Relaxed surfaces of Si19Hf18 (P-4m2)

Miller indices refer to the conventional cell with roughly a = 3.7 Å, c = 45.7 Å. A slab's termination, or an adsorbate's site, needn't be the most stable one. Unless it was free, the lattice is the bulk crystal's, which may come from another functional.

A (110) slab (72 Hf and 76 Si atoms), relaxed in r2SCAN with the first 74 atoms held:
148
Lattice="5.2473 0 0 0 45.6421 0 0 0 24.1828" pbc="T T F"
Si 2.624 0 10.124
Si 0 6.452 10.124
Hf 2.624 7.105 10.124
Hf 0 9.141 10.124
Si 2.624 9.799 10.124
Si 0 16.244 10.124
Hf 2.624 16.902 10.124
Hf 0 18.939 10.124
Si 2.624 19.597 10.124
Si 2.624 26.045 10.124
Hf 0 26.703 10.124
Hf 2.624 28.74 10.124
Si 0 29.398 10.124
Si 2.624 35.843 10.124
Hf 0 36.501 10.124
Hf 2.624 38.537 10.124
Si 0 39.19 10.124
Si 3.936 1.509 11.436
Hf 1.312 2.241 11.436
Hf 3.936 4.236 11.436
Si 1.312 4.908 11.436
Si 3.936 11.346 11.436
Hf 1.312 12.005 11.436
Hf 3.936 14.04 11.436
Si 1.312 14.697 11.436
Si 3.936 21.144 11.436
Hf 1.312 21.802 11.436
Hf 3.936 23.84 11.436
Si 1.312 24.498 11.436
Si 3.936 30.945 11.436
Hf 1.312 31.602 11.436
Hf 3.936 33.638 11.436
Si 1.312 34.296 11.436
Si 3.936 40.734 11.436
Hf 1.312 41.406 11.436
Hf 3.936 43.401 11.436
Si 1.312 44.133 11.436
Si 0 0 12.747
Si 2.624 6.452 12.747
Hf 0 7.105 12.747
Hf 2.624 9.141 12.747
Si 0 9.799 12.747
Si 2.624 16.244 12.747
Hf 0 16.902 12.747
Hf 2.624 18.939 12.747
Si 0 19.597 12.747
Si 0 26.045 12.747
Hf 2.624 26.703 12.747
Hf 0 28.74 12.747
Si 2.624 29.398 12.747
Si 0 35.843 12.747
Hf 2.624 36.501 12.747
Hf 0 38.537 12.747
Si 2.624 39.19 12.747
Si 1.312 1.509 14.059
Hf 3.936 2.241 14.059
Hf 1.312 4.236 14.059
Si 3.936 4.908 14.059
Si 1.312 11.346 14.059
Hf 3.936 12.005 14.059
Hf 1.312 14.04 14.059
Si 3.936 14.697 14.059
Si 1.312 21.144 14.059
Hf 3.936 21.802 14.059
Hf 1.312 23.84 14.059
Si 3.936 24.498 14.059
Si 1.312 30.945 14.059
Hf 3.936 31.602 14.059
Hf 1.312 33.638 14.059
Si 3.936 34.296 14.059
Si 1.312 40.734 14.059
Hf 3.936 41.406 14.059
Hf 1.312 43.401 14.059
Si 3.936 44.133 14.059
Si 2.597 6.449 7.367
Si 5.214 9.785 7.366
Si 2.583 16.253 7.366
Si 5.201 19.588 7.368
Si 0.047 26.054 7.368
Si 2.665 29.389 7.366
Si 0.033 35.857 7.366
Si 2.65 39.193 7.367
Si 0 0 7.534
Hf 0.029 7.126 7.617
Hf 2.648 9.107 7.62
Hf 0.015 16.931 7.622
Hf 2.635 18.911 7.617
Hf 2.612 26.732 7.617
Hf 5.232 28.711 7.622
Hf 2.599 36.535 7.62
Hf 5.218 38.517 7.617
Si 3.994 4.829 8.528
Si 1.253 40.814 8.528
Si 1.344 11.396 8.561
Si 3.964 14.643 8.562
Si 1.332 21.197 8.558
Si 3.915 24.445 8.558
Si 1.284 30.999 8.562
Si 3.903 34.246 8.561
Si 1.413 1.545 8.704
Si 3.834 44.097 8.704
Hf 3.969 11.931 8.844
Hf 1.343 14.109 8.845
Hf 3.905 31.533 8.845
Hf 1.278 33.711 8.844
Hf 4.05 2.15 8.864
Hf 1.368 4.283 8.869
Hf 3.956 21.734 8.852
Hf 1.292 23.908 8.852
Hf 3.88 41.359 8.869
Hf 1.198 43.492 8.864
Hf 2.563 7.023 15.34
Hf 5.205 9.208 15.338
Hf 2.587 16.829 15.338
Hf 5.204 19.007 15.336
Hf 0.043 26.635 15.336
Hf 2.66 28.813 15.338
Hf 0.043 36.434 15.338
Hf 2.684 38.619 15.34
Si 2.624 0 15.522
Si 5.187 6.498 15.629
Si 2.584 9.738 15.624
Si 5.214 16.296 15.62
Si 2.587 19.541 15.631
Si 2.66 26.102 15.631
Si 0.034 29.346 15.62
Si 2.663 35.904 15.624
Si 0.06 39.144 15.629
Hf 3.849 4.186 16.547
Hf 1.398 41.456 16.547
Hf 1.217 2.203 16.568
Hf 1.287 12.029 16.564
Hf 3.913 14.007 16.562
Hf 1.293 21.833 16.563
Hf 3.954 23.809 16.563
Hf 1.334 31.635 16.562
Hf 3.961 33.613 16.564
Hf 4.03 43.439 16.568
Si 3.87 1.537 16.845
Si 1.291 4.86 16.818
Si 3.966 11.348 16.816
Si 1.346 14.687 16.816
Si 3.985 21.148 16.817
Si 1.263 24.494 16.817
Si 3.902 30.955 16.816
Si 1.282 34.294 16.816
Si 3.956 40.783 16.818
Si 1.377 44.105 16.845

A (113) slab (72 Hf and 76 Si atoms), relaxed in r2SCAN with the first 59 atoms held:
148
Lattice="5.2473 0 0 2.6237 46.3158 0 0 0 25.1701" pbc="T T F"
Si 2.624 4.575 10.723
Hf 3.936 12.275 10.72
Hf 2.624 35.078 10.659
Si 6.559 42.823 10.663
Hf 5.247 5.218 10.834
Si 1.312 12.922 10.832
Si 6.559 29.381 11.007
Hf 5.247 37.085 11.005
Hf 3.936 30.027 11.119
Si 2.624 37.728 11.116
Hf 2.624 7.225 11.18
Si 3.936 45.796 11.176
Hf 3.936 0.202 11.3
Si 5.247 7.873 11.292
Si 2.624 24.329 11.467
Hf 6.559 32.034 11.465
Hf 1.312 2.168 11.639
Hf 5.247 24.977 11.579
Si 3.936 32.682 11.577
Si 3.936 2.83 11.754
Si 3.936 19.276 11.927
Hf 2.624 26.985 11.925
Hf 1.312 19.925 12.039
Si 5.247 27.633 12.037
Si 5.247 44.086 12.212
Si 2.624 14.224 12.387
Hf 3.936 21.933 12.385
Hf 5.247 14.872 12.499
Si 1.312 22.582 12.497
Si 6.559 39.027 12.671
Si 1.312 9.175 12.848
Hf 2.624 16.88 12.845
Hf 3.936 39.689 12.785
Hf 3.936 9.824 12.96
Si 5.247 17.528 12.957
Si 2.624 33.984 13.132
Hf 6.559 41.655 13.124
Hf 5.247 34.632 13.244
Si 3.936 42.377 13.249
Si 5.247 4.129 13.309
Hf 1.312 11.83 13.306
Hf 2.624 4.772 13.42
Si 3.936 12.476 13.417
Si 3.936 28.935 13.593
Hf 2.624 36.639 13.59
Hf 6.559 29.582 13.704
Si 5.247 37.282 13.701
Hf 5.247 6.779 13.766
Si 6.559 45.35 13.761
Si 2.624 7.428 13.878
Hf 3.936 46.072 13.886
Si 5.247 23.883 14.053
Hf 3.936 31.588 14.05
Hf 3.936 1.722 14.225
Hf 2.624 24.531 14.165
Si 6.559 32.236 14.162
Si 1.312 2.384 14.339
Si 1.312 18.83 14.513
Hf 5.247 26.539 14.511
Si 6.549 40.004 7.38
Si 1.247 10.106 7.546
Si 5.285 18.501 7.705
Si 2.646 34.951 7.838
Hf 3.859 40.618 7.784
Hf 3.927 10.732 7.929
Hf 2.697 17.787 7.896
Si 3.856 43.277 7.919
Si 5.232 5.066 8.016
Si 3.89 13.397 8.104
Hf 6.456 42.578 8.073
Hf 1.319 12.678 8.243
Hf 5.214 35.533 8.219
Si 3.964 29.9 8.294
Si 5.193 38.196 8.272
Si 4.006 0.023 8.442
Hf 2.66 5.653 8.368
Si 2.639 8.323 8.447
Hf 2.574 37.597 8.471
Hf 5.264 7.721 8.646
Hf 6.534 30.486 8.658
Si 6.533 33.153 8.733
Hf 1.416 0.585 8.819
Si 5.275 24.848 8.759
Si 1.374 3.257 8.882
Hf 3.907 32.55 8.934
Hf 4.009 2.66 9.121
Si 1.346 19.874 9.112
Hf 2.595 25.432 9.12
Si 2.601 28.103 9.191
Hf 5.221 27.5 9.391
Hf 3.954 20.311 9.497
Si 2.603 44.574 9.48
Si 5.264 14.714 9.596
Si 3.912 23.038 9.637
Hf 1.286 22.474 9.849
Hf 2.638 15.29 9.943
Si 3.961 39.444 10.116
Hf 5.247 17.36 10.233
Hf 6.569 40.136 10.203
Si 3.894 9.586 10.283
Hf 1.288 10.256 10.365
Si 2.598 17.968 10.424
Hf 3.923 42.094 10.532
Si 5.272 34.405 10.572
Hf 3.926 19.485 14.63
Si 2.597 27.216 14.598
Si 2.598 43.615 14.786
Si 5.27 13.772 14.917
Hf 1.281 21.499 14.98
Hf 2.62 14.385 15.11
Si 3.89 22.163 15.058
Hf 6.618 39.192 15.307
Hf 5.214 16.456 15.395
Hf 1.265 9.269 15.495
Si 3.993 38.599 15.554
Si 3.894 8.711 15.703
Hf 4.055 41.303 15.677
Si 2.592 17.032 15.762
Hf 2.652 34.126 15.78
Hf 3.891 11.446 15.856
Si 6.66 41.855 15.932
Hf 5.196 4.244 15.96
Si 5.272 33.522 15.981
Hf 5.29 36.195 16.054
Si 2.57 3.642 16.174
Hf 2.573 6.313 16.22
Si 1.257 11.871 16.23
Hf 3.953 29.074 16.234
Si 6.574 28.474 16.439
Si 2.612 36.784 16.409
Hf 6.458 45.52 16.406
Hf 6.581 31.139 16.514
Si 3.846 44.855 16.456
Si 5.251 6.903 16.592
Hf 1.254 1.215 16.651
Hf 5.266 24.036 16.697
Si 2.641 23.431 16.898
Si 3.904 31.725 16.874
Hf 2.634 26.096 16.955
Si 3.921 1.83 17.052
Hf 1.289 19.072 17.104
Si 3.976 18.355 17.242
Si 5.205 26.679 17.329
Hf 5.147 13.973 17.441
Hf 3.934 21.02 17.411
Si 5.273 43.17 17.381
Si 2.56 13.238 17.649
Si 1.244 21.648 17.797

A (110) slab (72 Hf and 76 Si atoms), relaxed in r2SCAN with the first 54 atoms held:
148
Lattice="5.2473 0 0 0 45.6421 0 0 0 28.1183" pbc="T T F"
Si 0 0 12.747
Si 2.624 6.452 12.747
Hf 0 7.105 12.747
Hf 2.624 9.141 12.747
Si 0 9.799 12.747
Si 2.624 16.244 12.747
Hf 0 16.902 12.747
Hf 2.624 18.939 12.747
Si 0 19.597 12.747
Si 0 26.045 12.747
Hf 2.624 26.703 12.747
Hf 0 28.74 12.747
Si 2.624 29.398 12.747
Si 0 35.843 12.747
Hf 2.624 36.501 12.747
Hf 0 38.537 12.747
Si 2.624 39.19 12.747
Si 1.312 1.509 14.059
Hf 3.936 2.241 14.059
Hf 1.312 4.236 14.059
Si 3.936 4.908 14.059
Si 1.312 11.346 14.059
Hf 3.936 12.005 14.059
Hf 1.312 14.04 14.059
Si 3.936 14.697 14.059
Si 1.312 21.144 14.059
Hf 3.936 21.802 14.059
Hf 1.312 23.84 14.059
Si 3.936 24.498 14.059
Si 1.312 30.945 14.059
Hf 3.936 31.602 14.059
Hf 1.312 33.638 14.059
Si 3.936 34.296 14.059
Si 1.312 40.734 14.059
Hf 3.936 41.406 14.059
Hf 1.312 43.401 14.059
Si 3.936 44.133 14.059
Si 2.624 0 15.371
Si 0 6.452 15.371
Hf 2.624 7.105 15.371
Hf 0 9.141 15.371
Si 2.624 9.799 15.371
Si 0 16.244 15.371
Hf 2.624 16.902 15.371
Hf 0 18.939 15.371
Si 2.624 19.597 15.371
Si 2.624 26.045 15.371
Hf 0 26.703 15.371
Hf 2.624 28.74 15.371
Si 0 29.398 15.371
Si 2.624 35.843 15.371
Hf 0 36.501 15.371
Hf 2.624 38.537 15.371
Si 0 39.19 15.371
Si 5.246 0.008 7.504
Si 1.409 1.504 8.717
Si 3.95 4.838 8.676
Si 1.253 11.339 8.692
Si 3.862 14.672 8.686
Si 1.306 40.82 8.67
Si 3.838 44.153 8.72
Hf 4.045 2.138 8.882
Hf 1.202 43.518 8.882
Hf 1.373 4.177 8.984
Hf 3.933 12.02 8.953
Hf 1.296 13.993 8.957
Hf 3.884 41.483 8.983
Si 0.041 6.496 9.842
Si 5.208 39.17 9.837
Si 2.639 9.727 9.875
Si 0.001 16.277 9.873
Si 2.582 19.558 9.992
Si 2.647 35.889 9.989
Si 2.619 0.005 10.192
Hf 2.666 7.013 10.153
Hf 0.018 9.201 10.162
Hf 2.626 16.837 10.167
Hf 0.012 18.919 10.243
Hf 5.218 36.534 10.246
Hf 2.586 38.618 10.157
Si 3.952 21.187 11.157
Si 1.289 34.262 11.171
Si 1.362 24.495 11.332
Si 3.972 30.947 11.327
Hf 3.925 4.248 11.434
Hf 1.287 11.997 11.444
Hf 3.903 14.032 11.438
Hf 1.33 41.403 11.428
Si 3.947 1.519 11.463
Hf 1.32 2.269 11.453
Si 1.279 4.95 11.469
Si 3.888 11.304 11.465
Si 1.26 14.726 11.467
Hf 1.339 21.75 11.482
Hf 3.912 33.694 11.478
Si 3.972 40.699 11.468
Hf 3.929 43.383 11.453
Si 1.301 44.128 11.463
Hf 3.946 23.835 11.564
Hf 1.303 31.609 11.561
Hf 1.198 2.159 16.57
Hf 3.86 4.262 16.623
Hf 1.385 41.375 16.62
Hf 4.049 43.477 16.57
Hf 1.278 11.929 16.653
Hf 3.901 14.116 16.651
Si 3.983 21.109 16.655
Hf 1.342 21.782 16.706
Hf 3.931 23.833 16.699
Si 1.312 24.489 16.672
Si 3.927 30.957 16.666
Hf 1.299 31.618 16.694
Hf 3.913 33.661 16.707
Si 1.269 34.336 16.659
Si 3.847 1.529 16.804
Si 1.401 44.111 16.805
Si 3.904 11.395 16.934
Si 1.283 14.643 16.947
Si 1.242 4.814 16.956
Si 3.999 40.823 16.961
Hf 5.216 7.118 17.881
Hf 2.598 9.099 17.871
Hf 5.219 16.915 17.869
Hf 0.036 38.538 17.877
Hf 2.609 18.999 17.958
Si 5.201 26.009 17.966
Hf 2.598 26.708 17.988
Hf 5.206 28.745 17.99
Si 2.563 29.443 17.962
Hf 2.633 36.45 17.952
Si 2.647 6.435 18.121
Si 0.032 9.776 18.132
Si 2.649 16.273 18.125
Si 2.608 39.183 18.117
Si 5.236 19.552 18.272
Si 0.004 35.896 18.263
Hf 3.925 21.817 19.165
Hf 1.308 33.636 19.176
Hf 1.311 23.898 19.258
Hf 3.922 31.557 19.254
Si 1.355 21.179 19.448
Si 1.298 30.996 19.55
Si 3.878 34.275 19.452
Si 3.927 24.455 19.571
Hf 5.224 26.74 20.475
Hf 2.594 28.716 20.472
Si 2.542 26.068 20.741
Si 5.159 29.391 20.74

A (100) slab (54 Hf and 57 Si atoms), relaxed in r2SCAN with the first 37 atoms held:
111
Lattice="3.7104 0 0 0 45.6421 0 0 0 24.2761" pbc="T T F"
Si 0 0 11.21
Si 1.855 1.509 11.21
Hf 1.855 4.236 11.21
Hf 0 7.105 11.21
Si 0 9.799 11.21
Si 1.855 11.346 11.21
Hf 1.855 14.04 11.21
Hf 0 16.902 11.21
Si 0 19.597 11.21
Si 1.855 21.144 11.21
Hf 1.855 23.84 11.21
Si 0 26.045 11.21
Hf 0 28.74 11.21
Si 1.855 30.945 11.21
Hf 1.855 33.638 11.21
Si 0 35.843 11.21
Hf 0 38.537 11.21
Si 1.855 40.734 11.21
Hf 1.855 43.401 11.21
Hf 0 2.241 13.066
Si 0 4.908 13.066
Si 1.855 6.452 13.066
Hf 1.855 9.141 13.066
Hf 0 12.005 13.066
Si 0 14.697 13.066
Si 1.855 16.244 13.066
Hf 1.855 18.939 13.066
Hf 0 21.802 13.066
Si 0 24.498 13.066
Hf 1.855 26.703 13.066
Si 1.855 29.398 13.066
Hf 0 31.602 13.066
Si 0 34.296 13.066
Hf 1.855 36.501 13.066
Si 1.855 39.19 13.066
Hf 0 41.406 13.066
Si 0 44.133 13.066
Si 1.855 1.447 7.317
Si 0 9.799 7.329
Si 1.855 11.341 7.332
Si 0 19.594 7.33
Si 1.855 21.127 7.34
Si 0 25.904 7.396
Si 1.855 30.797 7.39
Si 0 35.69 7.389
Si 1.855 40.582 7.379
Si 0 45.564 7.462
Hf 1.855 4.191 7.641
Hf 0 7.083 7.617
Hf 1.855 14.057 7.616
Hf 0 16.876 7.617
Hf 1.855 23.832 7.636
Hf 0 38.527 7.649
Hf 0 28.739 7.656
Hf 1.855 33.635 7.655
Hf 1.855 43.419 7.68
Hf 0 2.218 9.296
Hf 1.855 9.148 9.342
Hf 0 11.987 9.346
Hf 1.855 18.952 9.345
Hf 0 21.796 9.343
Hf 1.855 26.692 9.315
Hf 0 31.582 9.309
Hf 1.855 36.476 9.309
Hf 0 41.373 9.292
Si 0 4.906 9.377
Si 1.855 6.448 9.368
Si 0 14.69 9.376
Si 1.855 16.247 9.377
Si 0 24.507 9.364
Si 1.855 29.407 9.369
Si 0 34.3 9.369
Si 1.855 39.194 9.367
Si 0 44.115 9.378
Si 1.855 1.458 14.9
Hf 1.855 4.261 14.938
Hf 0 7.117 14.925
Si 0 9.81 14.893
Si 1.855 11.362 14.9
Hf 1.855 14.059 14.93
Hf 0 16.886 14.934
Si 0 19.584 14.907
Si 1.855 21.146 14.885
Si 0 26.056 14.908
Si 1.855 30.943 14.906
Si 0 35.823 14.909
Si 1.855 40.693 14.915
Hf 1.855 43.353 14.881
Hf 1.855 23.868 14.98
Hf 0 28.77 14.966
Hf 1.855 33.656 14.967
Hf 0 38.531 14.96
Si 0 45.522 15.106
Hf 0 2.333 16.515
Hf 0 21.765 16.627
Hf 1.855 26.721 16.622
Hf 0 31.607 16.622
Hf 1.855 36.493 16.626
Hf 0 41.413 16.623
Hf 1.855 9.181 16.652
Hf 0 11.995 16.662
Hf 1.855 18.985 16.673
Si 0 4.94 16.947
Si 1.855 6.478 16.932
Si 0 14.712 16.944
Si 1.855 16.254 16.946
Si 0 24.679 16.881
Si 1.855 29.554 16.886
Si 0 34.438 16.889
Si 1.855 39.315 16.887
Si 0 44.094 16.906

A (101) slab (54 Hf and 57 Si atoms), relaxed in r2SCAN with the first 45 atoms held:
111
Lattice="3.7104 0 0 0 45.7927 0 0 0 27.2459" pbc="T T F"
Si 0 9.467 11.417
Si 1.855 11.008 11.542
Si 0 34.033 11.552
Hf 1.855 36.23 11.731
Hf 1.855 13.693 11.76
Si 1.855 38.911 11.949
Hf 0 16.546 11.992
Hf 0 41.12 12.128
Si 0 19.232 12.21
Si 1.855 20.774 12.336
Si 0 43.838 12.349
Hf 1.855 23.461 12.554
Hf 0 1.782 12.653
Si 0 25.659 12.733
Si 0 4.441 12.869
Si 1.855 5.98 12.994
Hf 0 28.345 12.951
Si 1.855 30.543 13.13
Hf 1.855 8.66 13.212
Hf 1.855 33.226 13.348
Hf 0 11.514 13.444
Si 0 35.424 13.527
Si 0 14.197 13.662
Hf 0 38.11 13.745
Si 1.855 15.739 13.788
Si 1.855 40.3 13.923
Hf 1.855 18.426 14.006
Hf 1.855 42.958 14.139
Hf 0 21.28 14.238
Si 0 45.191 14.321
Si 1.855 0.903 14.443
Si 0 23.967 14.457
Hf 1.855 26.164 14.635
Hf 1.855 3.62 14.664
Hf 0 6.48 14.896
Si 1.855 28.851 14.854
Hf 0 31.047 15.032
Si 0 9.166 15.115
Si 1.855 10.708 15.24
Si 0 33.732 15.251
Hf 1.855 35.93 15.429
Hf 1.855 13.393 15.458
Si 1.855 38.61 15.647
Hf 0 16.245 15.69
Hf 0 40.819 15.827
Si 0 9.881 7.545
Si 1.855 11.393 7.691
Hf 0 7.257 7.795
Hf 1.855 14.053 8.18
Si 0 19.554 8.343
Hf 0 16.827 8.407
Si 1.855 21.079 8.478
Si 0 25.832 8.92
Si 0 4.718 8.957
Hf 1.855 23.749 8.991
Si 1.855 6.222 9.308
Si 1.855 30.708 9.309
Hf 0 2.078 9.364
Hf 0 28.635 9.408
Hf 1.855 8.99 9.5
Si 0 35.598 9.724
Hf 0 11.826 9.755
Hf 1.855 33.519 9.803
Si 0 14.507 9.992
Si 1.855 16.06 10.115
Si 1.855 40.445 10.11
Hf 0 38.38 10.206
Si 0 45.223 10.248
Hf 1.855 18.75 10.3
Hf 0 21.579 10.529
Hf 1.855 43.183 10.657
Si 1.855 0.944 10.8
Si 0 24.279 10.768
Hf 1.855 26.46 10.897
Hf 1.855 3.892 10.989
Hf 0 6.761 11.184
Si 1.855 29.161 11.169
Hf 0 31.334 11.285
Si 0 18.928 15.893
Si 1.855 20.481 15.998
Si 0 43.599 16.085
Hf 1.855 23.185 16.313
Hf 0 1.452 16.375
Si 0 25.37 16.42
Si 0 4.197 16.565
Hf 0 28.07 16.696
Hf 1.855 8.441 16.834
Si 1.855 30.24 16.813
Si 1.855 5.706 16.932
Hf 0 11.209 17.044
Hf 1.855 32.938 17.093
Si 0 35.102 17.21
Si 0 13.901 17.518
Hf 0 37.793 17.473
Si 1.855 15.434 17.638
Hf 1.855 18.18 17.6
Si 1.855 39.95 17.606
Hf 0 20.956 17.783
Hf 1.855 42.601 17.809
Hf 1.855 3.138 18.083
Hf 1.855 25.893 18.182
Si 0 44.835 18.239
Si 0 23.837 18.274
Si 1.855 0.561 18.412
Hf 0 30.76 18.577
Si 1.855 28.694 18.674
Hf 1.855 35.626 18.973
Si 0 33.559 19.071
Hf 0 40.508 19.373
Si 1.855 38.413 19.463
Si 0 43.091 19.817

A (103) slab (54 Hf and 57 Si atoms), relaxed in r2SCAN with the first 47 atoms held:
111
Lattice="3.7104 0 0 0 46.9798 0 0 0 27.6591" pbc="T T F"
Si 1.855 29.185 11.627
Si 1.855 37.635 11.778
Hf 1.855 6.683 11.868
Hf 0 14.662 11.905
Si 0 22.482 11.902
Si 1.855 45.808 11.862
Hf 1.855 31.801 12.265
Hf 0 39.788 12.303
Hf 1.855 24.624 12.424
Hf 1.855 1.478 12.508
Hf 0 9.465 12.547
Si 0 17.281 12.543
Si 0 33.943 12.788
Si 1.855 18.783 12.91
Si 0 42.437 12.95
Si 1.855 27.243 13.063
Hf 0 4.265 13.188
Si 0 12.08 13.184
Hf 0 36.561 13.426
Hf 1.855 21.403 13.548
Si 1.855 13.583 13.551
Hf 0 29.383 13.585
Si 0 6.883 13.827
Hf 0 46.08 13.838
Si 1.855 38.695 13.947
Si 0 23.545 14.071
Si 1.855 8.386 14.193
Hf 1.855 16.202 14.19
Si 0 32 14.223
Si 0 1.691 14.47
Hf 1.855 41.286 14.579
Hf 0 26.164 14.71
Hf 1.855 34.143 14.746
Si 1.855 3.191 14.836
Hf 1.855 11.003 14.831
Hf 0 18.984 14.868
Si 0 43.463 15.109
Si 1.855 28.306 15.232
Si 1.855 36.755 15.383
Hf 1.855 5.804 15.473
Hf 0 13.783 15.509
Si 0 21.603 15.507
Si 1.855 44.929 15.467
Hf 1.855 30.921 15.87
Hf 0 38.909 15.908
Hf 1.855 23.745 16.029
Hf 1.855 0.598 16.113
Hf 0 27.947 7.651
Hf 0 20.89 7.906
Si 1.855 30.024 7.902
Si 0 23.534 8.209
Hf 0 15.642 8.58
Si 0 18.254 8.702
Hf 1.855 25.587 8.84
Hf 1.855 32.671 8.811
Si 0 34.727 9.045
Hf 0 10.414 9.217
Si 1.855 19.678 9.292
Si 0 13.021 9.368
Si 1.855 28.193 9.469
Hf 0 5.194 9.857
Hf 1.855 22.327 9.935
Si 0 7.805 10.01
Si 1.855 14.435 9.959
Hf 0 30.293 9.965
Hf 0 37.406 9.969
Si 1.855 39.464 10.209
Si 0 24.445 10.435
Hf 0 46.953 10.489
Si 0 2.586 10.649
Si 1.855 9.222 10.603
Hf 1.855 17.105 10.583
Si 0 32.906 10.636
Hf 0 27.065 11.086
Hf 1.855 35.019 11.098
Si 1.855 4.008 11.249
Hf 1.855 11.888 11.235
Hf 0 19.865 11.245
Hf 1.855 42.094 11.169
Si 0 44.233 11.236
Hf 0 8.582 16.141
Si 0 16.481 16.14
Si 0 33.038 16.367
Si 0 41.608 16.603
Si 1.855 17.899 16.749
Hf 0 3.368 16.798
Si 0 11.25 16.774
Si 1.855 26.489 16.802
Hf 1.855 20.589 17.036
Hf 0 28.533 17.036
Hf 0 35.653 17.052
Si 0 6.037 17.416
Si 1.855 12.665 17.376
Hf 1.855 15.277 17.524
Si 1.855 37.762 17.528
Hf 0 45.13 17.462
Si 0 22.5 17.669
Si 0 31.212 17.947
Si 1.855 7.45 18.008
Si 0 0.803 18.071
Hf 1.855 40.344 18.148
Hf 1.855 10.057 18.158
Hf 1.855 33.269 18.188
Si 1.855 2.22 18.66
Hf 1.855 4.83 18.794
Si 0 42.468 18.935
Si 1.855 35.941 19.114
Si 1.855 43.932 19.344
Hf 0 38.023 19.36
Hf 1.855 46.516 19.413
Si 0 40.498 20.212

A (102) slab (54 Hf and 57 Si atoms), relaxed in r2SCAN with the first 52 atoms held:
111
Lattice="3.7104 0 0 0 46.2414 0 0 0 28.526" pbc="T T F"
Hf 1.855 8.13 11.748
Si 1.855 20.274 11.843
Hf 1.855 42.839 11.753
Si 0 33.553 12.123
Si 0 45.051 12.112
Hf 0 10.956 12.208
Hf 1.855 22.935 12.276
Si 1.855 0.298 12.354
Hf 1.855 35.73 12.476
Si 0 13.613 12.64
Si 0 25.112 12.63
Hf 1.855 2.99 12.792
Si 1.855 15.14 12.888
Si 1.855 38.384 12.908
Hf 0 27.772 13.062
Hf 0 5.822 13.252
Hf 1.855 17.8 13.32
Hf 0 40.572 13.264
Si 1.855 29.949 13.416
Si 0 8.482 13.685
Si 0 43.264 13.701
Hf 0 20.626 13.78
Hf 1.855 32.606 13.848
Si 1.855 10.008 13.933
Si 0 23.288 14.213
Si 0 34.783 14.202
Hf 0 0.723 14.303
Hf 1.855 12.667 14.365
Hf 1.855 25.464 14.566
Hf 0 37.442 14.634
Si 0 3.355 14.731
Hf 0 15.492 14.825
Si 1.855 4.88 14.979
Si 1.855 28.124 14.999
Si 1.855 39.611 14.987
Si 0 18.152 15.257
Hf 1.855 7.534 15.41
Hf 0 30.299 15.353
Hf 1.855 42.243 15.415
Si 1.855 19.679 15.505
Si 0 32.958 15.785
Si 0 44.455 15.775
Hf 0 10.36 15.87
Hf 1.855 22.34 15.938
Si 1.855 45.944 16.017
Hf 1.855 35.134 16.139
Si 0 13.018 16.302
Si 0 24.517 16.292
Hf 1.855 2.394 16.454
Si 1.855 14.545 16.55
Si 1.855 37.789 16.57
Hf 0 27.177 16.725
Hf 0 16.876 7.789
Si 0 19.499 7.752
Si 1.855 20.98 8.038
Si 0 14.281 8.744
Hf 0 11.665 8.824
Hf 1.855 23.568 8.754
Si 0 25.629 8.853
Si 1.855 15.743 9.228
Hf 1.855 18.461 9.634
Hf 0 28.368 9.554
Si 1.855 30.438 9.621
Si 0 9.109 9.807
Hf 0 6.494 9.861
Hf 0 21.258 10.123
Si 1.855 10.566 10.286
Hf 1.855 33.193 10.336
Si 0 35.272 10.427
Si 0 23.915 10.567
Hf 1.855 13.279 10.698
Hf 0 1.351 10.85
Si 0 3.952 10.843
Hf 1.855 26.075 10.873
Hf 0 38.019 11.129
Hf 0 16.095 11.152
Si 1.855 40.109 11.2
Si 1.855 5.415 11.34
Si 1.855 28.739 11.352
Si 0 18.75 11.584
Hf 0 30.89 11.642
Hf 0 5.213 16.918
Hf 1.855 17.287 16.907
Hf 0 39.978 16.923
Si 1.855 29.34 17.055
Si 0 7.927 17.332
Hf 0 20 17.316
Si 0 42.715 17.401
Hf 1.855 32.009 17.555
Si 1.855 9.384 17.822
Hf 1.855 12.003 17.766
Si 0 34.16 17.847
Hf 0 0.061 17.985
Si 0 22.821 17.982
Hf 1.855 24.889 18.072
Hf 0 36.822 18.322
Si 0 2.752 18.39
Si 1.855 38.963 18.629
Hf 1.855 6.825 18.797
Si 1.855 27.637 18.768
Si 1.855 4.211 18.862
Hf 0 29.711 18.851
Hf 1.855 41.583 19.049
Si 0 32.467 19.576
Hf 1.855 34.537 19.645
Si 0 43.763 19.66
Hf 1.855 1.59 19.822
Si 1.855 45.253 19.955
Si 1.855 37.274 20.354
Hf 0 39.364 20.435
Si 0 41.901 21.086
